Relaxed surfaces of Sc4Ru7Ge6 (Im-3m)

Miller indices refer to the conventional cell with roughly a = 8.0 Å. A slab's termination, or an adsorbate's site, needn't be the most stable one. Unless it was free, the lattice is the bulk crystal's, which may come from another functional.

A (111) slab (30 Ge, 35 Ru and 20 Sc atoms), relaxed in LDA with the first 31 atoms held:
85
Lattice="11.3044 0 0 5.6522 9.7899 0 0 0 25.5541" pbc="T T F"
Ru 0 0 11.182
Ge 5.652 1.249 12.065
Ge 3.908 4.27 12.065
Ge 7.396 4.27 12.065
Sc 2.826 1.632 12.335
Sc 8.478 1.632 12.335
Ru 9.891 4.079 12.335
Ru 12.717 4.079 12.335
Sc 5.652 6.527 12.335
Ru 8.478 6.527 12.335
Sc 11.304 6.527 12.335
Ru 14.131 6.527 12.335
Ru 9.891 8.974 12.335
Ru 12.717 8.974 12.335
Ge 11.304 2.014 12.606
Ge 7.396 8.783 12.606
Ge 15.213 8.783 12.606
Ru 5.652 3.263 13.489
Ge 11.304 4.513 14.373
Ge 9.56 7.534 14.373
Ge 13.049 7.534 14.373
Sc 0 0 14.643
Ru 2.826 0 14.643
Sc 5.652 0 14.643
Ru 8.478 0 14.643
Ru 1.413 2.447 14.643
Ru 9.891 2.447 14.643
Sc 2.826 4.895 14.643
Sc 8.478 4.895 14.643
Ru 4.239 7.342 14.643
Ru 7.065 7.342 14.643
Ge 11.304 4.329 7.416
Ge 9.401 7.625 7.416
Ge 13.207 7.625 7.416
Ru 2.75 0.028 7.787
Ru 8.554 0.028 7.787
Ru 1.399 2.368 7.787
Ru 9.905 2.368 7.787
Ru 4.301 7.394 7.787
Ru 7.003 7.394 7.787
Ge 3.945 2.277 7.939
Ge 7.36 2.277 7.939
Sc 8.563 4.944 7.885
Sc 14.046 4.944 7.885
Ge 5.652 5.235 7.939
Sc 11.304 9.692 7.885
Sc 0 0 8.035
Ru 11.304 6.527 8.588
Ge 1.779 1.027 9.834
Ge 9.526 1.027 9.834
Ge 5.652 7.736 9.834
Ru 4.264 0.811 9.996
Ru 7.04 0.811 9.996
Ru 2.835 3.287 9.996
Ru 8.47 3.287 9.996
Ru 4.223 5.691 9.996
Ru 7.082 5.691 9.996
Sc 11.304 3.217 10.081
Sc 5.652 3.263 10.086
Sc 8.439 8.181 10.081
Sc 14.17 8.181 10.081
Ge 9.618 5.553 10.292
Ge 12.991 5.553 10.292
Ge 11.304 8.474 10.292
Ge 3.894 2.248 14.839
Ge 7.41 2.248 14.839
Ge 5.652 5.293 14.839
Ru 11.304 6.527 16.062
Ge 1.753 1.012 16.736
Ge 9.551 1.012 16.736
Sc 5.652 3.263 16.688
Ge 5.652 7.766 16.736
Sc 11.304 3.324 16.777
Sc 8.531 8.128 16.777
Sc 14.078 8.128 16.777
Ru 4.274 0.895 16.876
Ru 7.031 0.895 16.876
Ru 2.912 3.253 16.876
Ru 8.392 3.253 16.876
Ru 4.291 5.641 16.876
Ru 7.014 5.641 16.876
Ge 9.421 5.439 17.266
Ge 13.188 5.439 17.266
Ge 11.304 8.702 17.266
Ru 0 0 17.872

A (110) slab (12 Ge, 14 Ru and 8 Sc atoms), relaxed in LDA with the first 15 atoms held:
34
Lattice="6.9225 0 0 -2.3075 6.5266 0 0 0 24.7914" pbc="T T F"
Ru 3.461 0 10.276
Sc 1.154 1.632 10.276
Ru -1.154 3.263 10.276
Sc 3.461 4.895 10.276
Ge 3.732 2.256 11.358
Ge 0.883 4.27 11.358
Ru 5.769 0.816 11.689
Ru -1.154 5.711 11.689
Sc 3.461 0 13.102
Ge 0.883 1.249 13.102
Sc -1.154 3.263 13.102
Ru 2.308 3.263 13.102
Ge 3.732 5.277 13.102
Ru 5.769 0.816 14.515
Ru -1.154 5.711 14.515
Ge 1.391 1.967 7.431
Ge 3.224 4.56 7.431
Ru 0 0 7.577
Sc 3.461 0 7.7
Sc -1.154 3.263 7.7
Ru 3.433 2.467 8.799
Ru 1.182 4.059 8.799
Ge 5.523 0.989 9.223
Ge -0.908 5.537 9.223
Ge 3.776 2.225 14.795
Ge 0.839 4.302 14.795
Sc 1.153 1.63 15.794
Sc 3.462 4.897 15.794
Ru 3.461 0 16.238
Ru -1.154 3.263 16.238
Ge 5.604 0.932 17.024
Ge -0.989 5.594 17.024
Ru 3.367 2.514 17.104
Ru 1.248 4.012 17.104

A (211) slab (24 Ge, 28 Ru and 16 Sc atoms), relaxed in LDA:
68
Lattice="6.9225 0 0 0 11.3044 0 0 0 27.9532" pbc="T T F"
Sc 3.625 2.959 7.802
Ge 3.953 5.782 7.849
Ge 6.185 1.844 7.987
Ge 5.965 9.475 8.202
Ru 5.875 4.256 8.326
Ru 6.006 7.099 8.414
Ru 4.84 0.088 9.031
Ru 1.148 2.805 9.106
Sc 1.04 0.004 9.222
Sc 1.201 5.499 9.21
Ru 1.135 8.374 9.173
Ru 3.364 7.182 9.744
Ru 3.466 4.247 9.901
Ge 3.274 9.656 9.898
Ge 3.23 1.654 10.107
Ge 5.474 5.673 10.328
Sc 5.793 2.844 10.738
Sc 5.752 8.422 10.848
Ge 6.009 11.302 11.131
Ge 1.455 3.876 11.395
Ge 1.454 7.351 11.377
Ru 1.169 1.388 11.53
Ru 1.167 9.869 11.484
Ru 3.49 2.808 12.324
Ru 6.906 5.655 12.315
Ru 3.46 8.499 12.281
Sc 3.506 5.666 12.372
Sc 3.436 11.263 12.387
Ru 5.796 1.411 13.164
Ru 5.779 9.875 13.153
Ge 5.508 3.886 13.368
Ge 5.48 7.389 13.39
Ge 0.892 11.276 13.606
Sc 1.168 2.803 13.999
Sc 1.139 8.455 13.954
Ge 1.416 5.624 14.348
Ge 3.75 1.737 14.563
Ge 3.722 9.538 14.585
Ru 3.451 4.223 14.801
Ru 3.434 7.063 14.789
Ru 2.324 0.003 15.638
Sc 5.724 0.014 15.581
Sc 5.794 5.611 15.566
Ru 5.74 8.46 15.629
Ru 5.77 2.846 15.672
Ru 1.139 7.04 16.423
Ru 1.14 4.217 16.469
Ge 0.854 1.699 16.576
Ge 0.852 9.528 16.558
Ge 3.221 5.65 16.822
Sc 3.478 2.77 17.105
Sc 3.437 8.496 17.216
Ge 3.756 0.021 17.625
Ge 6 7.306 17.847
Ge 5.956 4.004 18.055
Ru 5.764 9.9 18.052
Ru 5.866 1.53 18.209
Sc 1.267 5.656 18.732
Sc 1.107 11.151 18.743
Ru 1.172 2.722 18.78
Ru 1.159 8.457 18.847
Ru 4.39 5.74 18.922
Ru 3.224 1.446 19.539
Ru 3.355 9.908 19.627
Ge 3.265 3.823 19.751
Ge 3.045 7.496 19.966
Ge 5.277 0.13 20.105
Sc 5.605 8.611 20.151

A (321) slab (30 Ge, 35 Ru and 20 Sc atoms), relaxed in LDA with the first 33 atoms held:
85
Lattice="6.9225 0 0 -2.3075 17.2678 0 0 0 26.3996" pbc="T T F"
Ge 6.039 0.67 11.222
Ru 1.154 8.942 11.347
Ru -1.154 13.259 11.347
Ge 3.732 4.553 11.723
Ru 5.769 3.084 11.881
Sc 3.461 7.4 11.881
Ru 1.154 11.717 11.881
Sc -1.154 16.034 11.881
Ru 2.308 16.034 11.881
Ge 3.191 10.248 12.04
Ru 1.154 1.542 12.415
Ru 5.769 5.859 12.415
Ge 0.883 14.131 12.541
Ge -0.883 8.345 12.699
Sc 1.154 4.317 12.95
Sc 3.461 12.951 12.95
Ge 3.191 0.289 13.2
Ge -0.883 11.77 13.358
Ru 3.461 2.775 13.484
Ru 1.154 7.092 13.484
Ge 3.732 15.654 13.859
Sc 5.769 1.233 14.018
Ru 3.461 5.55 14.018
Sc 1.154 9.867 14.018
Ru 4.615 9.867 14.018
Ru -1.154 14.184 14.018
Ge 5.498 4.081 14.176
Ru 1.154 12.642 14.552
Ru -1.154 16.959 14.552
Ge 3.191 7.964 14.677
Ge 1.424 2.178 14.836
Sc 5.769 6.784 15.086
Sc 1.154 15.418 15.086
Ge -0.646 16.766 7.421
Sc 1.285 2.237 7.919
Ru 1.414 15.292 7.901
Ru 3.59 0.881 8.192
Ge 3.813 3.329 8.392
Ru 3.486 13.962 8.375
Sc 3.55 16.748 8.77
Sc 1.26 8.07 9.012
Ge -1.304 12.49 8.963
Ru -1.201 14.997 8.978
Ge 3.779 6.923 9.058
Ru 5.741 2.155 9.219
Ge 1.301 10.787 9.513
Ru 1.172 0.573 9.741
Ru 2.467 4.934 9.681
Ru 3.501 9.284 9.787
Sc 5.664 4.922 9.861
Sc 1.129 13.595 9.876
Ge 0.906 16.415 9.939
Ru 3.424 11.957 10.031
Ru 5.697 7.718 10.274
Ge 0.906 3.096 10.419
Ge 3.765 14.512 10.661
Sc 3.453 1.836 10.848
Sc -1.157 10.451 10.92
Ge 0.9 6.38 11.048
Ge 3.161 11.391 15.258
Ge 1.38 5.494 15.591
Ru 3.433 13.853 15.618
Ru 3.483 0.935 15.692
Sc 3.557 3.723 16.025
Ge -0.812 9.467 15.979
Sc -1.171 12.295 16.056
Ru -0.171 3.667 16.18
Ru 3.444 16.637 16.216
Ru 1.243 7.858 16.265
Ge -1.421 15.144 16.26
Ru 3.489 6.548 16.648
Ge 5.507 1.716 16.81
Ru 1.217 10.854 16.802
Sc 1.182 0.51 16.996
Ge 1.314 13.272 17.047
Sc 3.489 9.334 17.05
Ge 5.532 5.297 17.436
Ru 5.624 7.69 17.623
Ru 3.484 11.975 17.631
Ge 1.402 16.665 17.661
Sc 3.438 14.678 18.037
Ru -1.252 10.602 18.141
Ru -0.089 14.822 18.156
Ge 0.654 9.025 18.332
Ge -1.403 12.93 18.84
